Relaxed structures from a DFT study of Si substituting for Al at the coincidence interface of Al3Sc(111) with O-terminated α-quartz SiO2(0001)

They can include metastable forms and reference structures, such as a clean host or a free molecule. Learned potentials proposed many of the starting structures, and made any amorphous part.

A slab (Al60O48Sc20Si20, net moment 1.3 μB), relaxed in r2SCAN with the first 24 atoms held:
148
Lattice="8.6688 5.0049 0 -8.6688 5.0049 0 0 0 38.53" pbc="T T F"
Si -1.861 3.516 15.063
Si -6.321 6.066 15.087
Si 2.376 6.011 15.206
Si -1.43 8.113 15.268
O 2.099 2.583 15.479
O -2.145 4.993 15.578
O 1.904 7.372 15.944
O 7.324 4.431 16.205
O -1.459 2.54 16.318
O -6.461 5.19 16.513
O -0.917 7.055 16.489
O 2.559 5.065 16.567
Al 2.22 3.282 17.142
Al -2.137 5.674 17.226
Al 2.312 8.431 17.369
Sc 6.624 5.895 17.591
Al -0.446 3.307 17.721
Sc 0.767 5.935 17.681
Al -0.732 8.459 17.805
Al 0.95 0.931 17.948
Al -3.807 3.241 17.94
Al 5.022 3.236 17.925
Al 3.835 5.717 17.895
Sc -4.898 5.806 17.953
O -0.762 5.946 5.31
O -0.891 5.376 6.345
O 0.28 3.745 6.382
O -3.958 6.512 6.592
O -8.243 5.177 7.162
Si 0.361 3.295 7.941
O 2.389 8.412 7.927
O 1.217 1.932 8.047
O 3.606 3.477 8.129
Si -4.171 7.158 8.087
Si 1.01 9.232 8.324
O 3.35 5.973 8.397
O -1.149 3.269 8.57
O -2.678 7.535 8.557
O -0.186 8.218 8.808
O 1.224 4.384 8.86
Si 3.361 7.506 8.856
O -3.767 3.011 9.034
Si 2.822 4.576 8.996
O -4.827 6.061 9.081
Si -1.587 8.118 9.579
Si -2.29 3.219 9.682
O -7.278 4.977 9.726
Si -5.988 5.813 10.162
O 6.556 4.506 10.26
O 2.645 7.492 10.32
O -2.294 4.595 10.548
O 3.263 4.46 10.6
O -1.916 2.055 10.768
O -1.48 7.112 10.842
O 2.203 2.13 10.933
O -5.292 4.886 11.324
Si 6.796 5.598 11.418
Si -1.729 5.704 11.549
Si -5.812 3.391 11.612
Si 2.881 3.352 11.71
O 8.183 5.249 12.196
O -0.302 5.296 12.194
O 3.994 7.685 12.479
O 1.488 8.419 12.465
O 4.157 2.866 12.615
O 5.679 5.624 12.638
O 1.778 3.83 12.776
O -2.764 5.892 12.802
Si 0.439 9.39 13.175
Si 0.458 4.506 13.348
Si 4.798 6.717 13.422
Si -3.76 6.847 13.613
O -0.585 3.495 14.06
O -7.447 5.432 14.142
O -0.436 8.329 14.053
O -3.068 2.695 14.411
O 3.731 5.921 14.386
O 1.021 5.51 14.516
O -4.824 5.932 14.476
O -2.894 7.709 14.735
Sc -2.069 4.224 19.999
Al 2.331 6.654 20.024
Sc 0.826 9.113 20.048
Al -0.651 1.692 20.104
Al 0.843 4.217 20.104
Al 6.563 4.192 20.081
Al -0.626 6.666 20.105
Al 2.267 1.636 20.18
Al -4.955 4.17 20.24
Al -3.532 6.697 20.226
Al 5.188 6.651 20.175
Sc 3.682 4.128 20.253
Al -2.069 2.507 22.467
Sc 0.82 2.507 22.485
Al 3.711 2.479 22.541
Al -6.419 4.99 22.505
Al -3.508 4.983 22.508
Al -0.634 5.006 22.461
Al 2.239 5.01 22.503
Al 5.154 5.009 22.533
Al 8.045 5.012 22.475
Sc -2.064 7.524 22.49
Al 0.813 7.5 22.475
Sc 3.694 7.482 22.512
Al 0.812 0.84 24.849
Al -3.524 3.336 24.857
Al -0.628 3.339 24.852
Al 2.248 3.338 24.871
Al 5.154 3.336 24.867
Sc -4.97 5.833 24.873
Al -2.074 5.849 24.857
Sc 0.812 5.846 24.85
Al 3.7 5.84 24.877
Sc 6.595 5.842 24.855
Al -0.625 8.345 24.851
Al 2.253 8.338 24.866
Al -0.636 1.677 27.22
Al 2.256 1.671 27.233
Al -4.973 4.174 27.23
Sc -2.081 4.175 27.189
Al 0.801 4.185 27.245
Sc 3.693 4.172 27.232
Al 6.592 4.176 27.221
Al -3.521 6.677 27.219
Al -0.63 6.67 27.241
Al 5.143 6.674 27.229
Sc 0.81 9.178 27.221
Al 2.244 6.669 27.251
Sc 0.811 2.468 29.59
Al 3.701 2.514 29.593
Al -2.056 2.558 29.57
Al -6.434 4.95 29.626
Al -3.474 5.007 29.573
Al 5.078 5.024 29.626
Al 8.038 5.013 29.589
Sc -2.117 7.543 29.585
Sc 3.718 7.526 29.604
Al -0.622 5.019 29.672
Al 2.181 5.008 29.724
Al 0.767 7.461 29.724
Al 2.402 3.297 31.939
Sc -4.877 5.786 31.872
Sc 6.577 5.955 31.869
Al -0.6 8.503 31.931
Al 0.891 0.733 32.03
Al 5.087 3.472 32.031
Al 3.593 5.775 31.956
Al 2.138 8.304 31.952

A slab (Al59O48Sc20Si21, net moment 1.6 μB), relaxed in r2SCAN with the first 24 atoms held:
148
Lattice="8.6688 5.0049 0 -8.6688 5.0049 0 0 0 38.53" pbc="T T F"
Si -1.861 3.516 15.063
Si -6.321 6.066 15.087
Si 2.376 6.011 15.206
Si -1.43 8.113 15.268
O 2.099 2.583 15.479
O -2.145 4.993 15.578
O 1.904 7.372 15.944
O 7.324 4.431 16.205
O -1.459 2.54 16.318
O -6.461 5.19 16.513
O -0.917 7.055 16.489
O 2.559 5.065 16.567
Al 2.22 3.282 17.142
Al -2.137 5.674 17.226
Al 2.312 8.431 17.369
Sc 6.624 5.895 17.591
Al -0.446 3.307 17.721
Sc 0.767 5.935 17.681
Al -0.732 8.459 17.805
Al 0.95 0.931 17.948
Al -3.807 3.241 17.94
Al 5.022 3.236 17.925
Al 3.835 5.717 17.895
Sc -4.898 5.806 17.953
O -3.62 6.888 6.499
O 5.614 6.522 6.591
O 0.321 4.587 6.686
O 1.131 9.072 6.747
O 3.016 3.184 7.554
O 6.41 5.556 7.609
O 1.835 8.014 7.745
Si -4.369 7.158 7.884
O 1.75 2.62 8.005
Si 0.68 3.916 8.087
Si 5.178 6.473 8.148
Si 0.675 9.01 8.297
O 3.817 5.803 8.623
O -4.993 5.879 8.666
O -0.739 8.431 8.749
O -0.55 3.216 8.882
O -3.351 7.87 8.942
O 1.305 5.029 9.095
O -3.138 2.673 9.156
O -7.522 5.137 9.35
Si 2.667 5.578 9.721
Si -2.022 8.302 9.71
Si -6.055 5.65 9.84
Si -1.785 3.174 9.89
O 2.304 6.989 10.437
O -2.106 4.619 10.539
O 6.356 4.72 10.455
O 2.458 1.958 10.777
O -5.455 4.48 10.8
O 3.226 4.532 10.846
O -1.649 7.219 10.863
O -1.448 2.135 11.101
Si 2.853 8.083 11.473
Si 6.972 5.641 11.628
Si -1.725 5.784 11.573
Si 2.835 3.217 11.694
O 8.357 4.976 12.12
O 4.176 7.496 12.188
O -0.291 5.449 12.254
O 1.541 3.553 12.599
O 1.724 8.306 12.619
O 4.067 2.843 12.694
O -2.842 5.86 12.759
O 5.951 5.703 12.911
Si 0.579 9.247 13.227
Si 0.431 4.46 13.298
Si 4.848 6.76 13.435
Si -3.779 6.828 13.635
O -0.648 3.489 14
O -7.425 5.407 14.133
O -0.358 8.246 14.097
O 3.714 5.997 14.336
O -3.177 2.853 14.414
O 1.112 5.399 14.446
O -4.818 5.903 14.5
O -2.872 7.712 14.687
Sc -2.069 4.223 19.996
Al 2.33 6.654 20.022
Sc 0.825 9.113 20.044
Al -0.651 1.692 20.106
Al 0.843 4.216 20.102
Al 6.563 4.193 20.079
Al -0.626 6.666 20.103
Al 2.265 1.636 20.18
Al -4.955 4.171 20.239
Al -3.532 6.698 20.224
Al 5.188 6.651 20.174
Sc 3.681 4.127 20.251
Al -2.069 2.509 22.468
Sc 0.819 2.509 22.488
Al 3.71 2.479 22.539
Al -6.421 4.991 22.503
Al -3.509 4.984 22.508
Al -0.635 5.006 22.461
Al 2.239 5.011 22.5
Al 5.155 5.01 22.529
Al 8.045 5.013 22.473
Sc -2.064 7.524 22.487
Al 0.813 7.501 22.471
Sc 3.695 7.484 22.512
Sc 0.813 5.845 24.846
Al -0.623 8.347 24.845
Al 0.81 0.844 24.853
Al -3.523 3.34 24.86
Al -0.63 3.34 24.862
Al 2.243 3.336 24.872
Al 5.154 3.337 24.86
Sc -4.973 5.836 24.874
Al -2.073 5.844 24.856
Al 3.701 5.845 24.869
Sc 6.597 5.846 24.853
Al 2.255 8.34 24.863
Al -0.631 1.686 27.246
Al 2.242 1.68 27.246
Al -4.979 4.185 27.242
Sc -2.091 4.184 27.204
Sc 3.698 4.178 27.207
Al 6.597 4.185 27.211
Al -3.529 6.676 27.214
Al -0.622 6.662 27.235
Al 2.243 6.668 27.24
Al 5.15 6.679 27.23
Sc 0.811 9.175 27.21
Al 0.801 4.176 27.259
Sc -2.119 7.526 29.546
Al -2.055 2.561 29.594
Al 3.709 2.558 29.569
Al -6.461 4.947 29.632
Al -3.509 5.017 29.63
Al 5.101 5.031 29.584
Al 8.036 4.999 29.581
Sc 3.715 7.526 29.598
Sc 0.83 2.471 29.692
Al -0.624 5.015 29.673
Al 2.202 5.015 29.67
Al 0.768 7.446 29.689
Si 2.504 3.424 31.79
Al 5.085 3.488 31.93
Al 3.611 5.743 31.912
Sc -5.072 5.947 31.892
Sc 6.581 5.912 31.871
Al 2.143 8.292 31.93
Al -0.628 8.389 31.855
Al 0.761 0.608 32.092

A slab (Al59O48Sc20Si21, net moment 1.6 μB), relaxed in r2SCAN with the first 24 atoms held:
148
Lattice="8.6688 5.0049 0 -8.6688 5.0049 0 0 0 38.53" pbc="T T F"
Si -1.861 3.516 15.063
Si -6.321 6.066 15.087
Si 2.376 6.011 15.206
Si -1.43 8.113 15.268
O 2.099 2.583 15.479
O -2.145 4.993 15.578
O 1.904 7.372 15.944
O 7.324 4.431 16.205
O -1.459 2.54 16.318
O -6.461 5.19 16.513
O -0.917 7.055 16.489
O 2.559 5.065 16.567
Al 2.22 3.282 17.142
Al -2.137 5.674 17.226
Al 2.312 8.431 17.369
Sc 6.624 5.895 17.591
Al -0.446 3.307 17.721
Sc 0.767 5.935 17.681
Al -0.732 8.459 17.805
Al 0.95 0.931 17.948
Al -3.807 3.241 17.94
Al 5.022 3.236 17.925
Al 3.835 5.717 17.895
Sc -4.898 5.806 17.953
O -3.625 6.89 6.498
O 5.614 6.523 6.591
O 0.319 4.586 6.686
O 1.129 9.075 6.745
O 3.015 3.187 7.56
O 6.41 5.557 7.609
O 1.833 8.017 7.742
Si -4.37 7.159 7.884
O 1.748 2.62 8.004
Si 0.679 3.915 8.087
Si 5.178 6.473 8.148
Si 0.674 9.012 8.295
O 3.817 5.803 8.623
O -4.994 5.879 8.665
O -0.74 8.432 8.748
O -0.552 3.216 8.882
O -3.351 7.869 8.942
O 1.304 5.028 9.095
O -3.14 2.673 9.157
O -7.523 5.138 9.349
Si 2.666 5.577 9.72
Si -2.022 8.302 9.71
Si -6.056 5.649 9.839
Si -1.786 3.174 9.89
O 2.303 6.987 10.437
O -2.106 4.62 10.539
O 6.357 4.72 10.455
O 2.458 1.957 10.777
O -5.457 4.479 10.799
O 3.226 4.53 10.845
O -1.648 7.22 10.862
O -1.449 2.136 11.102
Si 2.853 8.082 11.473
Si 6.972 5.641 11.628
Si -1.724 5.785 11.573
Si 2.835 3.216 11.693
O 8.357 4.976 12.121
O 4.175 7.495 12.187
O -0.291 5.449 12.254
O 1.541 3.553 12.599
O 1.724 8.306 12.618
O 4.067 2.843 12.694
O -2.842 5.861 12.758
O 5.951 5.702 12.911
Si 0.579 9.247 13.227
Si 0.431 4.46 13.298
Si 4.847 6.761 13.435
Si -3.779 6.828 13.635
O -0.648 3.489 14
O -7.425 5.407 14.133
O -0.358 8.246 14.097
O 3.714 5.997 14.336
O -3.177 2.854 14.413
O 1.112 5.4 14.446
O -4.818 5.903 14.5
O -2.872 7.712 14.686
Sc -2.069 4.224 19.996
Al 2.33 6.654 20.023
Sc 0.825 9.113 20.046
Al -0.651 1.692 20.105
Al 0.843 4.218 20.102
Al 6.562 4.193 20.079
Al -0.627 6.667 20.101
Al 2.266 1.637 20.179
Al -4.955 4.169 20.238
Al -3.532 6.698 20.224
Al 5.187 6.651 20.174
Sc 3.682 4.129 20.255
Al -2.07 2.507 22.466
Sc 0.82 2.51 22.485
Al 3.71 2.482 22.542
Al -6.421 4.991 22.501
Al -3.508 4.983 22.505
Al -0.634 5.009 22.458
Al 2.239 5.011 22.504
Al 5.153 5.01 22.535
Al 8.044 5.014 22.473
Sc -2.065 7.526 22.488
Al 0.812 7.502 22.474
Sc 3.693 7.482 22.512
Al 0.811 0.841 24.844
Sc 0.809 5.85 24.846
Al -3.525 3.336 24.855
Al -0.626 3.342 24.85
Al 2.25 3.342 24.877
Al 5.151 3.339 24.873
Sc -4.971 5.833 24.867
Al 3.698 5.835 24.887
Sc 6.595 5.846 24.854
Al -2.074 5.854 24.854
Al -0.631 8.346 24.852
Al 2.253 8.338 24.863
Al -0.631 1.682 27.22
Al 2.26 1.664 27.217
Al -4.973 4.175 27.22
Sc -2.08 4.177 27.179
Al 0.799 4.195 27.238
Al 6.589 4.181 27.228
Al -3.517 6.672 27.202
Al -0.635 6.678 27.249
Al 2.237 6.671 27.25
Al 5.146 6.67 27.23
Sc 0.809 9.183 27.208
Sc 3.691 4.151 27.282
Al -3.456 4.982 29.55
Sc 0.882 2.488 29.573
Al -2.031 2.555 29.554
Si 3.693 2.554 29.56
Al -6.447 4.944 29.591
Al 8.037 5.031 29.582
Al 5.081 5.054 29.647
Sc 3.719 7.544 29.588
Sc -2.193 7.552 29.6
Al -0.628 5.033 29.665
Al 2.165 5.068 29.722
Al 0.744 7.484 29.721
Sc -4.887 5.905 31.744
Al 2.428 3.375 31.888
Sc 6.594 5.99 31.872
Al 2.158 8.358 31.932
Al -0.591 8.54 31.932
Al 0.9 0.774 31.999
Al 3.611 5.828 31.959
Al 5.104 3.544 32.092

A slab (Al59O48Sc20Si21, net moment 1.6 μB), relaxed in r2SCAN with the first 24 atoms held:
148
Lattice="8.6688 5.0049 0 -8.6688 5.0049 0 0 0 38.53" pbc="T T F"
Si -1.861 3.516 15.063
Si -6.321 6.066 15.087
Si 2.376 6.011 15.206
Si -1.43 8.113 15.268
O 2.099 2.583 15.479
O -2.145 4.993 15.578
O 1.904 7.372 15.944
O 7.324 4.431 16.205
O -1.459 2.54 16.318
O -6.461 5.19 16.513
O -0.917 7.055 16.489
O 2.559 5.065 16.567
Al 2.22 3.282 17.142
Al -2.137 5.674 17.226
Al 2.312 8.431 17.369
Sc 6.624 5.895 17.591
Al -0.446 3.307 17.721
Sc 0.767 5.935 17.681
Al -0.732 8.459 17.805
Al 0.95 0.931 17.948
Al -3.807 3.241 17.94
Al 5.022 3.236 17.925
Al 3.835 5.717 17.895
Sc -4.898 5.806 17.953
O -3.624 6.888 6.497
O 5.614 6.522 6.592
O 0.321 4.587 6.686
O 1.131 9.071 6.747
O 3.016 3.186 7.557
O 6.412 5.556 7.609
O 1.834 8.014 7.745
Si -4.37 7.158 7.883
O 1.749 2.62 8.003
Si 0.68 3.916 8.087
Si 5.18 6.471 8.149
Si 0.674 9.01 8.296
O 3.819 5.801 8.624
O -4.994 5.879 8.665
O -0.74 8.432 8.748
O -0.551 3.216 8.882
O -3.351 7.869 8.942
O 1.305 5.028 9.095
O -3.138 2.671 9.158
O -7.522 5.137 9.349
Si 2.667 5.577 9.721
Si -2.022 8.302 9.71
Si -6.056 5.649 9.839
Si -1.785 3.174 9.89
O 2.304 6.988 10.437
O -2.106 4.619 10.539
O 6.356 4.72 10.455
O 2.458 1.957 10.776
O -5.456 4.48 10.8
O 3.226 4.531 10.847
O -1.649 7.219 10.862
O -1.448 2.135 11.102
Si 2.853 8.083 11.473
Si 6.972 5.641 11.628
Si -1.724 5.784 11.573
Si 2.834 3.216 11.694
O 8.357 4.976 12.12
O 4.176 7.496 12.188
O -0.291 5.449 12.253
O 1.54 3.552 12.599
O 1.724 8.306 12.619
O 4.066 2.842 12.694
O -2.841 5.861 12.759
O 5.951 5.703 12.911
Si 0.579 9.246 13.227
Si 0.431 4.461 13.298
Si 4.848 6.76 13.435
Si -3.779 6.827 13.635
O -0.648 3.489 14
O -7.424 5.407 14.133
O -0.358 8.246 14.097
O 3.714 5.997 14.337
O -3.177 2.853 14.414
O 1.113 5.4 14.445
O -4.817 5.903 14.5
O -2.872 7.712 14.686
Sc -2.07 4.222 19.996
Al 2.329 6.654 20.022
Sc 0.826 9.113 20.046
Al -0.652 1.691 20.105
Al 0.843 4.216 20.101
Al 6.563 4.192 20.079
Al -0.627 6.667 20.102
Al 2.265 1.636 20.18
Al -4.956 4.169 20.239
Al -3.532 6.698 20.224
Al 5.186 6.651 20.174
Sc 3.681 4.127 20.252
Al -2.071 2.506 22.466
Sc 0.819 2.507 22.484
Al 3.71 2.48 22.539
Al -6.42 4.991 22.503
Al -3.509 4.983 22.507
Al -0.637 5.006 22.458
Al 2.238 5.01 22.498
Al 5.154 5.01 22.531
Al 8.043 5.012 22.473
Sc -2.065 7.524 22.488
Al 0.811 7.501 22.47
Sc 3.692 7.482 22.513
Al 0.809 0.842 24.849
Sc 0.811 5.847 24.846
Al -0.627 8.348 24.846
Al -3.523 3.338 24.862
Al -0.632 3.34 24.85
Al 2.249 3.337 24.866
Al 5.153 3.333 24.868
Sc -4.973 5.833 24.872
Al -2.076 5.847 24.854
Al 3.698 5.84 24.877
Sc 6.592 5.841 24.854
Al 2.252 8.339 24.866
Al -0.643 1.676 27.221
Al 2.247 1.673 27.238
Al -4.977 4.176 27.233
Sc -2.071 4.182 27.198
Al 0.804 4.198 27.228
Sc 3.688 4.17 27.229
Al 6.588 4.171 27.229
Al -3.527 6.674 27.22
Al -0.618 6.669 27.224
Al 5.142 6.671 27.232
Sc 0.805 9.178 27.216
Al 2.244 6.671 27.252
Si -0.596 5.035 29.526
Sc 0.773 2.529 29.592
Al 3.701 2.512 29.591
Al -2.07 2.562 29.565
Al -6.446 4.965 29.62
Al -3.477 4.991 29.572
Al 5.09 5.009 29.618
Al 8.036 5.015 29.586
Sc -2.085 7.478 29.585
Sc 3.721 7.527 29.617
Al 2.182 5.018 29.709
Al 0.775 7.457 29.707
Al 2.421 3.285 31.946
Sc -4.886 5.772 31.866
Sc 6.562 5.963 31.863
Al -0.603 8.523 31.936
Al 0.881 0.755 32.012
Al 5.105 3.456 32.011
Al 3.585 5.757 31.954
Al 2.118 8.307 31.952
